Relaxed surfaces of AlScCu2 (Fm-3m)

Miller indices refer to the conventional cell with roughly a = 6.2 Å. A slab's termination, or an adsorbate's site, needn't be the most stable one. Unless it was free, the lattice is the bulk crystal's, which may come from another functional.

A (110) slab (4 Al, 8 Cu and 4 Sc atoms), relaxed in RPBE:
16
Lattice="4.4375 0 0 0 6.2755 0 0 0 21.5562" pbc="T T F"
Sc 0 3.138 7.272
Al 0 0 7.534
Cu 2.219 1.45 7.52
Cu 2.219 4.826 7.52
Cu 0 1.651 9.545
Cu 0 4.624 9.545
Al 2.219 3.138 9.626
Sc 2.219 0 9.767
Sc 0 3.138 11.79
Al 0 0 11.93
Cu 2.219 1.487 12.011
Cu 2.219 4.789 12.011
Cu 0 1.688 14.036
Al 2.219 3.138 14.022
Cu 0 4.588 14.036
Sc 2.219 0 14.284

A (110) slab with H added as an adsorbate (8 Al, 16 Cu, 1 H and 8 Sc atoms), relaxed in RPBE with the first 16 atoms held:
33
Lattice="4.4375 6.2755 0 -4.4375 6.2755 0 0 0 21.5562" pbc="T T F"
Sc 0 3.138 6.022
Sc 0 9.413 6.022
Al 0 0 6.284
Cu -2.219 4.826 6.27
Cu 2.219 4.826 6.27
Al 0 6.276 6.284
Cu -2.219 7.725 6.27
Cu 2.219 7.725 6.27
Cu 0 1.651 8.295
Cu 0 4.624 8.295
Cu 0 7.927 8.295
Cu 0 10.9 8.295
Al -2.219 3.138 8.376
Al 2.219 3.138 8.376
Sc -2.219 6.276 8.517
Sc 2.219 6.276 8.517
Al 0 0 10.588
Sc 0 3.14 10.555
Sc 0 9.411 10.555
Al 0 6.276 10.682
Cu -2.235 4.814 10.794
Cu 2.235 4.814 10.794
Cu -2.235 7.737 10.794
Cu 2.235 7.737 10.794
Cu 0 1.687 12.803
Al -2.219 3.138 12.771
Al 2.219 3.138 12.771
Cu 0 4.592 12.819
Cu 0 7.959 12.819
Cu 0 10.864 12.803
Sc -2.208 6.276 13.053
Sc 2.208 6.276 13.053
H 0 0 13.626

A (110) slab with H added as an adsorbate (8 Al, 16 Cu, 1 H and 8 Sc atoms), relaxed in RPBE with the first 16 atoms held:
33
Lattice="4.4375 6.2755 0 -4.4375 6.2755 0 0 0 21.5562" pbc="T T F"
Sc 0 3.138 6.022
Sc 0 9.413 6.022
Al 0 0 6.284
Cu -2.219 4.826 6.27
Cu 2.219 4.826 6.27
Al 0 6.276 6.284
Cu -2.219 7.725 6.27
Cu 2.219 7.725 6.27
Cu 0 1.651 8.295
Cu 0 4.624 8.295
Cu 0 7.927 8.295
Cu 0 10.9 8.295
Al -2.219 3.138 8.376
Al 2.219 3.138 8.376
Sc -2.219 6.276 8.517
Sc 2.219 6.276 8.517
Sc -0.012 3.142 10.543
Al -0.014 6.285 10.647
Sc -0.01 9.432 10.554
Al 0.003 0.032 10.715
Cu 2.196 4.801 10.746
Cu -2.227 7.809 10.724
Cu 2.182 7.803 10.718
Cu -2.221 4.787 10.759
Cu 0.03 4.687 12.73
Cu 0.07 7.923 12.741
Al -2.177 3.158 12.791
Al -2.193 9.414 12.764
Cu 0.031 10.812 12.816
Cu 0.028 1.812 12.941
Sc -2.228 6.329 12.998
Sc 2.281 6.305 13.006
H -2.975 8.072 13.932

A (110) slab with CH3 added as an adsorbate (8 Al, 1 C, 16 Cu, 3 H and 8 Sc atoms), relaxed in RPBE with the first 16 atoms held:
36
Lattice="4.4375 6.2755 0 -4.4375 6.2755 0 0 0 21.5562" pbc="T T F"
Sc 0 3.138 6.022
Sc 0 9.413 6.022
Al 0 0 6.284
Cu -2.219 4.826 6.27
Cu 2.219 4.826 6.27
Al 0 6.276 6.284
Cu -2.219 7.725 6.27
Cu 2.219 7.725 6.27
Cu 0 1.651 8.295
Cu 0 4.624 8.295
Cu 0 7.927 8.295
Cu 0 10.9 8.295
Al -2.219 3.138 8.376
Al 2.219 3.138 8.376
Sc -2.219 6.276 8.517
Sc 2.219 6.276 8.517
Sc 0 3.167 10.532
Al 0 0.013 10.647
Sc 0 9.43 10.589
Al 0 6.299 10.652
Cu -2.231 4.825 10.791
Cu 2.231 4.825 10.791
Cu -2.218 7.751 10.764
Cu 2.218 7.751 10.764
Al -2.189 9.404 12.743
Al 2.189 9.404 12.743
Cu 0 1.975 12.794
Cu 0 4.763 12.764
Cu 0 7.801 12.787
Cu 0 10.733 12.996
Sc -2.384 6.274 13.067
Sc 2.384 6.274 13.067
C 0 11.947 14.743
H -3.586 6.312 15.082
H 3.586 6.312 15.082
H 0 11.099 15.445

A (110) slab with CH3 added as an adsorbate (8 Al, 1 C, 16 Cu, 3 H and 8 Sc atoms), relaxed in RPBE with the first 16 atoms held:
36
Lattice="4.4375 6.2755 0 -4.4375 6.2755 0 0 0 21.5562" pbc="T T F"
Sc 0 3.138 6.022
Sc 0 9.413 6.022
Al 0 0 6.284
Cu -2.219 4.826 6.27
Cu 2.219 4.826 6.27
Al 0 6.276 6.284
Cu -2.219 7.725 6.27
Cu 2.219 7.725 6.27
Cu 0 1.651 8.295
Cu 0 4.624 8.295
Cu 0 7.927 8.295
Cu 0 10.9 8.295
Al -2.219 3.138 8.376
Al 2.219 3.138 8.376
Sc -2.219 6.276 8.517
Sc 2.219 6.276 8.517
Al 0 0.051 10.588
Sc 0 3.187 10.57
Al 0 6.305 10.566
Cu -2.258 7.815 10.678
Cu 2.258 7.815 10.678
Sc 0 9.418 10.671
Cu -2.212 4.876 10.839
Cu 2.212 4.876 10.839
Al -2.121 3.177 12.741
Al 2.121 3.177 12.741
Cu 0 1.526 12.768
Cu 0 4.615 12.844
Cu 0 11.328 12.781
Sc -1.954 6.479 13.019
Sc 1.954 6.479 13.019
Cu 0 8.796 13.297
C 0 5.758 14.668
H -0.851 6.374 15.054
H 0.851 6.374 15.054
H 0 4.867 15.316

A (110) slab with CH3 added as an adsorbate (8 Al, 1 C, 16 Cu, 3 H and 8 Sc atoms), relaxed in RPBE with the first 16 atoms held:
36
Lattice="4.4375 6.2755 0 -4.4375 6.2755 0 0 0 21.5562" pbc="T T F"
Sc 0 3.138 6.022
Sc 0 9.413 6.022
Al 0 0 6.284
Cu -2.219 4.826 6.27
Cu 2.219 4.826 6.27
Al 0 6.276 6.284
Cu -2.219 7.725 6.27
Cu 2.219 7.725 6.27
Cu 0 1.651 8.295
Cu 0 4.624 8.295
Cu 0 7.927 8.295
Cu 0 10.9 8.295
Al -2.219 3.138 8.376
Al 2.219 3.138 8.376
Sc -2.219 6.276 8.517
Sc 2.219 6.276 8.517
Sc -0.003 9.413 10.528
Al 0.009 0.015 10.647
Al -0.005 6.274 10.633
Sc 0.008 3.179 10.65
Cu 2.256 4.755 10.68
Cu 2.234 7.759 10.685
Cu -2.231 4.784 10.757
Cu -2.226 7.742 10.818
Al 2.197 9.308 12.695
Cu 0.004 10.976 12.736
Cu 0.006 1.495 12.79
Al 2.204 3.154 12.786
Cu -0.027 8.105 12.752
Sc 2.082 6.202 12.944
Sc -2.009 6.156 13.111
Cu -0.06 4.179 13.357
C -0.912 5.312 14.966
H -0.717 6.4 15.123
H -1.98 5.124 15.235
H -0.337 4.798 15.746

A (110) slab with CH3 added as an adsorbate (8 Al, 1 C, 16 Cu, 3 H and 8 Sc atoms), relaxed in RPBE with the first 16 atoms held:
36
Lattice="4.4375 6.2755 0 -4.4375 6.2755 0 0 0 21.5562" pbc="T T F"
Sc 0 3.138 6.022
Sc 0 9.413 6.022
Al 0 0 6.284
Cu -2.219 4.826 6.27
Cu 2.219 4.826 6.27
Al 0 6.276 6.284
Cu -2.219 7.725 6.27
Cu 2.219 7.725 6.27
Cu 0 1.651 8.295
Cu 0 4.624 8.295
Cu 0 7.927 8.295
Cu 0 10.9 8.295
Al -2.219 3.138 8.376
Al 2.219 3.138 8.376
Sc -2.219 6.276 8.517
Sc 2.219 6.276 8.517
Sc 0.001 3.138 10.533
Sc 0.001 9.413 10.533
Cu 2.219 4.793 10.724
Al -4.429 6.276 10.702
Al -0.008 6.276 10.705
Cu 2.219 7.758 10.724
Cu -2.219 4.857 10.877
Cu -2.219 7.694 10.877
Al 2.22 3.181 12.744
Al 2.22 9.37 12.744
Cu 0.001 1.722 12.756
Cu 0.001 4.545 12.76
Cu 0.001 8.006 12.76
Cu 0.001 10.829 12.756
Sc 2.218 6.276 13.016
Sc -2.217 6.276 13.414
C -2.241 6.276 15.613
H -2.754 5.383 16.015
H -1.211 6.276 16.017
H -2.754 7.168 16.015

A (110) slab (8 Al, 16 Cu and 8 Sc atoms), relaxed in RPBE with the first 16 atoms held:
32
Lattice="4.4375 6.2755 0 -4.4375 6.2755 0 0 0 21.5562" pbc="T T F"
Sc 0 3.138 6.022
Sc 0 9.413 6.022
Al 0 0 6.284
Cu -2.219 4.826 6.27
Cu 2.219 4.826 6.27
Al 0 6.276 6.284
Cu -2.219 7.725 6.27
Cu 2.219 7.725 6.27
Cu 0 1.651 8.295
Cu 0 4.624 8.295
Cu 0 7.927 8.295
Cu 0 10.9 8.295
Al -2.219 3.138 8.376
Al 2.219 3.138 8.376
Sc -2.219 6.276 8.517
Sc 2.219 6.276 8.517
Sc 0 3.139 10.543
Sc 0 9.411 10.544
Al 0 0.001 10.682
Al 0 6.277 10.684
Cu -2.22 4.792 10.761
Cu 2.22 4.792 10.761
Cu -2.22 7.76 10.758
Cu 2.22 7.76 10.758
Cu 0 1.688 12.785
Al -2.219 3.137 12.764
Al 2.219 3.137 12.764
Cu 0 4.592 12.785
Cu 0 7.964 12.789
Cu 0 10.868 12.784
Sc -2.219 6.279 13.033
Sc 2.219 6.279 13.033
